Relaxed structures from a DFT study of these cases:
- HfCl4 adsorbed on a full inhibitor layer of butanoic acid (bound by nPrCOOH + OH* → C4H7O2* + H2O; 3.4 per nm²) on amorphous SiO2 with 4.1 OH per nm²
- the reaction [C4H7O2]* + HfCl4 → Cl* + [C4H7O2]HfCl3 at a full inhibitor layer of butanoic acid (bound by nPrCOOH + OH* → C4H7O2* + H2O; 3.4 per nm²) on amorphous SiO2 with 4.1 OH per nm²
- the reaction O-H* + HfCl4 → O-HfCl3* + HCl at a full inhibitor layer of butanoic acid (bound by nPrCOOH + OH* → C4H7O2* + H2O; 3.4 per nm²) on amorphous SiO2 with 4.1 OH per nm²
- HfCl4 adsorbed on a full inhibitor layer of butanoic acid (bound by nPrCOOH + OH* → C4H7O2* + H2O; 3.4 per nm²), less one molecule per cell, on amorphous SiO2 with 4.1 OH per nm²
- the reaction O-H* + HfCl4 → O-HfCl3* + HCl at a full inhibitor layer of butanoic acid (bound by nPrCOOH + OH* → C4H7O2* + H2O; 3.4 per nm²), less one molecule per cell, on amorphous SiO2 with 4.1 OH per nm²
- the reaction [C4H7O2]* + HfCl4 → Cl* + [C4H7O2]HfCl3 at a full inhibitor layer of butanoic acid (bound by nPrCOOH + OH* → C4H7O2* + H2O; 3.4 per nm²), less one molecule per cell, on amorphous SiO2 with 4.1 OH per nm²

They can include metastable forms and reference structures, such as a clean host or a free molecule. Learned potentials proposed many of the starting structures, and made any amorphous part.

A slab (C12ClH29O62Si29), relaxed in r2SCAN+rVV10 with the first 34 atoms held:
133
Lattice="12.0481 0 0 -0.1842 12.0409 0 0 0 27.5" pbc="T T F"
H 6.495 8.504 6
H 1.397 2.37 6.221
H 5.891 4.253 6.189
H 11.44 11.547 6.235
O 0.269 11.591 6.618
O 0.771 2.226 6.933
O 8.161 3.645 7.092
H 10.633 4.226 7.212
Si 6.606 3.958 7.436
Si 6.571 8.685 7.449
Si 0.771 0.764 7.654
O 7.192 10.182 7.743
H 2.94 4.14 7.884
Si 9.444 3.98 8.027
O 5.941 2.668 8.148
O 7.549 7.546 8.092
O 5.076 8.57 8.086
O 2.237 0.405 8.21
O 6.488 5.182 8.481
O 9.145 0.083 8.704
O 11.695 0.874 8.784
O 9.067 5.368 8.81
O 3.884 10.753 8.875
O 9.703 2.679 8.951
Si 7.654 6.183 8.968
Si 7.948 10.878 9
Si 3.326 0.06 9.347
Si 10.2 1.178 9.301
Si 4.285 9.267 9.312
O 8.806 9.659 9.647
O 2.968 8.441 9.835
O 6.863 11.426 10.101
O 5.329 9.28 10.562
O 2.308 11.819 10.685
Si 3.014 4.3 9.331
O 3.012 5.894 9.473
O 4.473 1.164 9.662
Si 5.363 2.516 9.664
O 4.382 3.746 9.989
O 1.802 3.599 10.152
O 7.316 6.463 10.518
Si 2.853 7.026 10.583
O 6.546 2.634 10.783
O 10.334 1.083 10.902
Si 9.199 9.492 11.215
O 1.41 6.802 11.294
O 10.676 10.045 11.483
O 11.74 3.255 11.552
O 4.137 7.036 11.587
Si 1.311 3.317 11.673
O 9.03 7.976 11.722
Si 7.098 11.481 11.715
O 9.055 3.17 11.828
Si 10.472 2.336 11.915
Si 4.982 8.398 11.924
O 7.942 0.863 12.05
Si 7.593 2.431 12.001
Si 7.689 7.094 11.95
Si 2.006 0.297 12.134
O 8.166 10.355 12.094
O 1.98 1.93 12.211
O 0.311 11.847 12.35
O 6.421 7.95 12.519
O 1.693 4.583 12.64
O 5.861 11.312 12.747
Si 1.166 6.124 12.754
Si 11.415 10.629 12.794
O 3.998 9.249 12.882
O 8.062 5.946 13.009
O 11.691 6.137 13.342
O 0.245 9.378 13.319
O 2.741 11.609 13.251
O 10.716 1.825 13.416
O 7.094 2.815 13.49
O 1.915 7.187 13.746
H 9.254 3.773 13.782
O 10.355 11.257 13.871
Si 3.357 10.281 13.958
Si 1.128 8.495 14.352
Si 5.892 11.383 14.397
Si 10.251 0.707 14.485
Si 8.563 5.697 14.517
O 9.205 4.216 14.639
O 8.714 1.044 14.825
O 6.138 0.861 14.877
Si 7.338 1.935 14.871
Si 11.321 6.489 14.907
O 2.265 9.505 14.881
O 7.164 10.449 14.865
O 4.527 10.743 14.95
O 9.724 6.732 14.989
O 7.204 5.959 15.417
O 0.042 7.857 15.382
H 4.936 7.055 15.649
O 11.88 5.242 15.785
H 9.337 9.462 15.812
H 8.038 8.329 15.969
Cl 11.373 0.901 16.152
O 7.186 2.817 16.196
C 7.436 10.296 16.2
C 8.458 9.23 16.424
H 7.926 3.347 16.512
C 7.132 5.725 16.748
C 5.013 7.172 16.733
H 5.573 8.096 16.913
H 3.101 8.163 16.969
O 6.861 10.937 17.039
C 0.021 5.033 17.137
H 5.214 5.061 17.139
H 3.027 6.399 17.128
C 5.778 5.986 17.32
C 3.626 7.286 17.35
O 8.088 5.295 17.356
O 0.719 4.132 17.49
H 11.528 7.002 17.699
H 10.246 5.81 17.802
C 8.819 9.012 17.884
H 10.684 10.113 17.876
C 11.307 5.977 18.021
H 9.293 8.032 17.978
H 9.282 11.078 18.345
H 5.891 6.072 18.402
H 3.684 7.381 18.436
C 9.742 10.093 18.429
H 7.898 8.974 18.474
H 1.706 5.678 19.394
C 11.595 5.807 19.505
H 9.974 9.92 19.481
H 1.094 7.321 19.622
H 11.462 4.757 19.774
C 0.943 6.274 19.895
H 10.844 6.374 20.061
H 1.101 6.185 20.971
